Relaxed crystal structures

Cu4WSe5 (I4/mmm), relaxed in r2SCAN+rVV10:
{"group": "I4/mmm", "cell": {"a": 3.702, "c": 27.453}, "sites": [["Cu", "8g", 0, 0.5, 0.1487], ["W", "2a", 0, 0, 0], ["Se", "2b", 0, 0, 0.5], ["Se", "4e", 0, 0, 0.0909], ["Se", "4e", 0, 0, 0.2962]]}

Cu4WSe5 (P3), relaxed in r2SCAN+rVV10:
{"group": "P3", "cell": {"a": 6.661, "c": 20.195}, "sites": [["W", "1a", 0, 0, 0], ["W", "3d", 0.5021, 0.0006, -0.0001], ["Se", "3d", 0.1645, 0.3336, 0.0817], ["Se", "1c", "2/3", "1/3", 0.0822], ["Se", "3d", 0.1645, 0.3334, 0.9182], ["Se", "1c", "2/3", "1/3", 0.9176], ["Se", "3d", 0.662, 0.0036, 0.2475], ["Se", "1a", 0, 0, 0.4181], ["Se", "1b", "1/3", "2/3", 0.4213], ["Se", "1c", "2/3", "1/3", 0.4209], ["Se", "3d", 0.3454, 0.0001, 0.5849], ["Se", "3d", 0.6686, 0.0034, 0.7519], ["Cu", "1a", 0, 0, 0.2765], ["Cu", "1b", "1/3", "2/3", 0.289], ["Cu", "1c", "2/3", "1/3", 0.2937], ["Cu", "3d", 0.6642, -0.0044, 0.3635], ["Cu", "3d", 0.3379, 0.0005, 0.4686], ["Cu", "1a", 0, 0, 0.5394], ["Cu", "3d", 0.6831, 0, 0.6339], ["Cu", "3d", 0.3334, -0.0037, 0.7128]]}

Cu4WSe5 (C2221), relaxed in r2SCAN+rVV10:
{"group": "C222_1", "cell": {"a": 5.588, "b": 27.21, "c": 5.574}, "sites": [["Cu", "4b", 0, 0.0362, 0.25], ["Cu", "4b", 0, 0.4484, 0.25], ["Cu", "4b", 0, 0.6514, 0.25], ["Cu", "4b", 0, 0.8483, 0.25], ["W", "4b", 0, 0.3478, 0.25], ["Se", "4a", 0.2708, 0, 0], ["Se", "8c", 0.2429, 0.2973, 0.4937], ["Se", "8c", 0.2488, 0.1001, 0.5]]}

Cu4WSe5 (Cm), relaxed in r2SCAN+rVV10:
{"group": "Cm", "cell": {"a": 23.333, "b": 7.795, "c": 9.52, "beta": 106.02}, "sites": [["Cu", "2a", 0, 0, 0], ["W", "2a", 0.2013, 0, 0.7973], ["W", "2a", 0.4027, 0, 0.5998], ["W", "2a", 0.6003, 0, 0.3918], ["W", "2a", 0.802, 0, 0.1965], ["Cu", "2a", 0.0926, 0, 0.9055], ["Cu", "2a", 0.3018, 0, 0.6944], ["Cu", "2a", 0.5032, 0, 0.5028], ["Cu", "2a", 0.6995, 0, 0.2924], ["Cu", "2a", 0.9067, 0, 0.0921], ["Cu", "4b", 0.0496, 0.2377, 0.1841], ["Cu", "4b", 0.2506, 0.2523, -0.0066], ["Cu", "4b", 0.4566, 0.2638, 0.8087], ["Cu", "4b", 0.65, 0.2496, 0.5976], ["Cu", "4b", 0.8517, 0.2489, 0.3984], ["Se", "2a", 0.1122, 0, 0.1638], ["Se", "2a", 0.3033, 0, 0.9485], ["Se", "2a", 0.502, 0, 0.754], ["Se", "2a", 0.7019, 0, 0.5479], ["Se", "2a", 0.903, 0, 0.3444], ["Se", "2a", 0.0014, 0, 0.718], ["Se", "2a", 0.2005, 0, 0.5426], ["Se", "2a", 0.4025, 0, 0.3452], ["Se", "2a", 0.5984, 0, 0.1411], ["Se", "2a", 0.8035, 0, 0.9459], ["Se", "4b", 0.9471, 0.2705, 0.0509], ["Se", "4b", 0.1483, 0.244, 0.8484], ["Se", "4b", 0.3541, 0.2532, 0.6524], ["Se", "4b", 0.5501, 0.2523, 0.4411], ["Se", "4b", 0.7502, 0.2525, 0.2459]]}

Cu4WSe5 (P-421m), relaxed in r2SCAN+rVV10:
{"group": "P-42_1m", "cell": {"a": 5.519, "c": 27.502}, "sites": [["Cu", "2a", 0, 0, 0], ["Cu", "2c", 0, 0.5, 0.0069], ["Cu", "2c", 0, 0.5, 0.0988], ["W", "2c", 0, 0.5, 0.2003], ["Cu", "4d", 0, 0, 0.1995], ["Cu", "2c", 0, 0.5, 0.3012], ["W", "2c", 0, 0.5, 0.402], ["Cu", "4d", 0, 0, 0.4025], ["Se", "4e", 0.2664, 0.7664, 0.0539], ["Se", "4e", 0.2503, 0.7503, 0.8517], ["Se", "4e", 0.254, 0.754, 0.2509], ["Se", "4e", 0.2462, 0.7462, 0.6492], ["Se", "4e", 0.2432, 0.7432, 0.4534]]}

Cu4WSe5 (P-1), relaxed in r2SCAN+rVV10:
{"group": "P-1", "cell": {"a": 7.743, "b": 7.713, "c": 28.832, "alpha": 93.25, "beta": 93.12, "gamma": 89.99}, "sites": [["Se", "2i", 0.0152, 0.2799, 0.0685], ["Se", "2i", 0.5149, 0.275, 0.0687], ["Se", "2i", 0.2621, 0.7795, 0.0654], ["Se", "2i", 0.7621, 0.7796, 0.0655], ["Cu", "2i", 0.0086, -0.0304, 0.045], ["Cu", "2i", 0.5084, -0.0322, 0.0444], ["Cu", "2i", 0.2603, 0.4688, 0.0448], ["Cu", "2i", 0.7586, 0.4687, 0.0451], ["Cu", "2i", 0.003, 0.6564, 0.014], ["Cu", "2i", 0.5031, 0.6561, 0.0136], ["Cu", "2i", 0.253, 0.154, 0.017], ["Cu", "2i", 0.7533, 0.1543, 0.017], ["W", "2i", 0.0673, 0.065, 0.2158], ["W", "2i", 0.5673, 0.564, 0.2156], ["Cu", "2i", 0.3176, 0.3147, 0.2167], ["Cu", "2i", 0.8175, 0.3148, 0.2166], ["Cu", "2i", 0.3171, 0.8144, 0.2151], ["Cu", "2i", 0.8172, 0.8144, 0.215], ["Se", "2i", 0.3012, 0.0565, 0.1663], ["Se", "2i", 0.8135, 0.0564, 0.1662], ["Se", "2i", 0.8017, 0.5514, 0.1662], ["Se", "2i", 0.3127, 0.5517, 0.1663], ["Se", "2i", 0.0774, 0.3193, 0.2658], ["Se", "2i", 0.0771, 0.8289, 0.2646], ["Se", "2i", 0.5773, 0.8207, 0.2645], ["Se", "2i", 0.5776, 0.3314, 0.2658], ["W", "2i", 0.6057, 0.1046, 0.405], ["W", "2i", 0.1057, 0.6047, 0.405], ["Cu", "2i", 0.3557, 0.3547, 0.405], ["Cu", "2i", 0.8557, 0.3547, 0.4051], ["Cu", "2i", 0.3558, 0.8547, 0.4053], ["Cu", "2i", 0.8557, 0.8547, 0.4052], ["Se", "2i", 0.8398, 0.0942, 0.3556], ["Se", "2i", 0.3516, 0.0937, 0.3555], ["Se", "2i", 0.3398, 0.5947, 0.3556], ["Se", "2i", 0.8515, 0.5942, 0.3556], ["Se", "2i", 0.6155, 0.3599, 0.4544], ["Se", "2i", 0.616, 0.8706, 0.4545], ["Se", "2i", 0.1155, 0.8597, 0.4546], ["Se", "2i", 0.116, 0.3704, 0.4544]]}

Cu4WSe5 (P-1), relaxed in r2SCAN+rVV10:
{"group": "P-1", "cell": {"a": 6.663, "b": 6.664, "c": 39.506, "alpha": 93.78, "beta": 88.15, "gamma": 120.04}, "sites": [["Cu", "2i", 0.8418, 0.003, 0.0188], ["Cu", "2i", 0.1466, 0.6611, 0.0218], ["Se", "2i", 0.1955, 0.0327, 0.0421], ["Se", "2i", 0.7893, 0.3311, 0.0406], ["Se", "2i", 0.4969, 0.674, 0.0386], ["Cu", "2i", 0.8491, 0.717, 0.0634], ["Cu", "2i", 0.1421, 0.3535, 0.0599], ["Cu", "2i", 0.8346, 0.4, 0.1023], ["Cu", "2i", 0.486, 0.6974, 0.0989], ["Se", "2i", 0.4954, 0.0525, 0.1194], ["Se", "2i", 0.8506, 0.7585, 0.1242], ["Se", "2i", 0.1545, 0.3548, 0.1224], ["Cu", "2i", 0.1689, 0.7146, 0.1427], ["Cu", "2i", 0.5236, 0.4142, 0.1429], ["Cu", "2i", 0.5209, 0.0804, 0.179], ["Cu", "2i", 0.1724, 0.4099, 0.1835], ["Se", "2i", 0.8412, 0.0631, 0.2022], ["Se", "2i", 0.1653, 0.7606, 0.2045], ["Se", "2i", 0.5309, 0.4377, 0.2044], ["Cu", "2i", 0.1977, 0.1261, 0.2305], ["Cu", "2i", 0.8509, 0.4094, 0.2297], ["Cu", "2i", 0.4886, 0.7633, 0.231], ["Cu", "2i", 0.8425, 0.0989, 0.2661], ["Cu", "2i", 0.177, 0.7771, 0.2732], ["Cu", "2i", 0.5146, 0.4446, 0.273], ["Se", "2i", 0.1715, 0.1173, 0.2906], ["Se", "2i", 0.8457, 0.4403, 0.2899], ["Se", "2i", 0.5173, 0.7884, 0.291], ["Se", "2i", 0.3338, 0.1172, 0.3753], ["Se", "2i", 0.8324, 0.1174, 0.3751], ["Se", "2i", 0.3308, 0.6155, 0.3752], ["Se", "2i", 0.8321, 0.6187, 0.3753], ["W", "2i", 0.1657, 0.2994, 0.4171], ["W", "2i", 0.6669, 0.3011, 0.4172], ["W", "2i", 0.1659, 0.8003, 0.4172], ["W", "2i", 0.6651, 0.8008, 0.4171], ["Se", "2i", 0.3335, 0.1502, 0.4591], ["Se", "2i", 0.8329, 0.1504, 0.4591], ["Se", "2i", 0.3321, 0.6495, 0.4591], ["Se", "2i", 0.8327, 0.6511, 0.4591]]}

Cu4WSe5 (P-1), relaxed in r2SCAN+rVV10:
{"group": "P-1", "cell": {"a": 5.566, "b": 5.56, "c": 27.029, "alpha": 89.86, "beta": 89.83, "gamma": 89.76}, "sites": [["Cu", "2i", 0.7822, 0.042, -0.003], ["Cu", "2i", 0.1484, 0.3787, 0.9706], ["Se", "2i", 0.0444, 0.2684, 0.0594], ["Se", "2i", 0.4585, 0.7331, 0.0608], ["Cu", "2i", 0.7494, 1.0004, 0.0924], ["Cu", "2i", 0.4869, 0.319, 0.0337], ["Se", "2i", -0.0006, 0.7578, 0.1497], ["Se", "2i", 0.5093, 0.2503, 0.1497], ["W", "2i", 0.7541, 0.0038, 0.2026], ["Cu", "2i", 0.2539, 0.003, 0.2013], ["Cu", "2i", 0.7544, 0.5033, 0.2015], ["Se", "2i", 0.998, 0.2464, 0.2533], ["Se", "2i", 0.5093, 0.7595, 0.2533], ["Se", "2i", 0.009, 0.7442, 0.3486], ["Se", "2i", 0.4955, 0.2594, 0.3486], ["W", "2i", 0.2515, 0.5012, 0.4003], ["Cu", "2i", 0.2515, 1.0012, 0.4001], ["Cu", "2i", 0.7515, 0.5012, 0.4003], ["Se", "2i", 0.0094, 0.2583, 0.452], ["Se", "2i", 0.492, 0.743, 0.452]]}

Cu4WSe5 (P-1), relaxed in r2SCAN+rVV10:
{"group": "P-1", "cell": {"a": 5.566, "b": 5.555, "c": 54.402, "alpha": 89.49, "beta": 89.53, "gamma": 89.7}, "sites": [["Cu", "2i", 0.292, 0.0444, 0.0087], ["Se", "2i", 0.9922, 0.7687, 0.0243], ["Se", "2i", 0.5756, 0.307, 0.0248], ["Cu", "2i", 0.5483, 0.7336, 0.0352], ["Cu", "2i", 0.1752, 0.4081, 0.0398], ["Cu", "2i", 0.8146, 0.0787, 0.0536], ["Cu", "2i", 0.2481, 0.9906, 0.0558], ["Cu", "2i", 0.8718, 0.6475, 0.0678], ["Cu", "2i", 0.5099, 0.3476, 0.0718], ["Se", "2i", 0.0705, 0.3019, 0.0841], ["Se", "2i", 0.4862, 0.764, 0.084], ["Cu", "2i", 0.7752, 0.0284, 0.1006], ["Se", "2i", 1.0251, 0.7854, 0.1287], ["Se", "2i", 0.5336, 0.2792, 0.1287], ["W", "2i", 0.7776, 0.0302, 0.155], ["Cu", "2i", 0.2774, 0.0297, 0.1544], ["Cu", "2i", 0.7783, 0.5299, 0.1545], ["Se", "2i", 1.02, 0.271, 0.1802], ["Se", "2i", 0.5317, 0.7843, 0.1802], ["Se", "2i", 0.029, 0.7665, 0.2275], ["Se", "2i", 0.5149, 0.2806, 0.2275], ["W", "2i", 0.2699, 0.5213, 0.2533], ["Cu", "2i", 0.2699, 0.0213, 0.2532], ["Cu", "2i", 0.7699, 0.5213, 0.2532], ["Se", "2i", 0.026, 0.2772, 0.279], ["Se", "2i", 0.5096, 0.761, 0.279], ["Se", "2i", 1.007, 0.772, 0.3261], ["Se", "2i", 0.5211, 0.2581, 0.3261], ["W", "2i", 0.7619, 0.0128, 0.3518], ["Cu", "2i", 0.2619, 0.0128, 0.3518], ["Cu", "2i", 0.7619, 0.5128, 0.3518], ["Se", "2i", 1.0016, 0.2524, 0.3776], ["Se", "2i", 0.5181, 0.7688, 0.3776], ["Se", "2i", 0.0127, 0.7493, 0.4247], ["Se", "2i", 0.4995, 0.2639, 0.4247], ["W", "2i", 0.254, 0.5044, 0.4504], ["Cu", "2i", 0.254, 0.0044, 0.4503], ["Cu", "2i", 0.754, 0.5044, 0.4504], ["Se", "2i", 0.0108, 0.2599, 0.4762], ["Se", "2i", 0.4931, 0.7444, 0.4762]]}

Cu4WSe5 (P2/c), relaxed in r2SCAN+rVV10:
{"group": "P2/c", "cell": {"a": 5.507, "b": 27.698, "c": 5.518, "beta": 90.52}, "sites": [["Cu", "2e", 0, 0.0094, 0.25], ["Cu", "2e", 0, 0.1022, 0.25], ["Cu", "2e", 0, 0.3007, 0.25], ["Cu", "2e", 0, 0.5976, 0.25], ["Cu", "2f", 0.5, 0.0072, 0.25], ["Cu", "2f", 0.5, 0.101, 0.25], ["Cu", "2f", 0.5, 0.2011, 0.25], ["Cu", "2f", 0.5, 0.4019, 0.25], ["W", "2e", 0, 0.2018, 0.25], ["W", "2e", 0, 0.4016, 0.25], ["Se", "4g", 0.2412, 0.4531, 0.0088], ["Se", "4g", 0.2429, 0.1527, 0.5132], ["Se", "4g", 0.2423, 0.2501, 0.9932], ["Se", "4g", 0.2509, 0.0546, 0.9645], ["Se", "4g", 0.2532, 0.3512, 0.505]]}
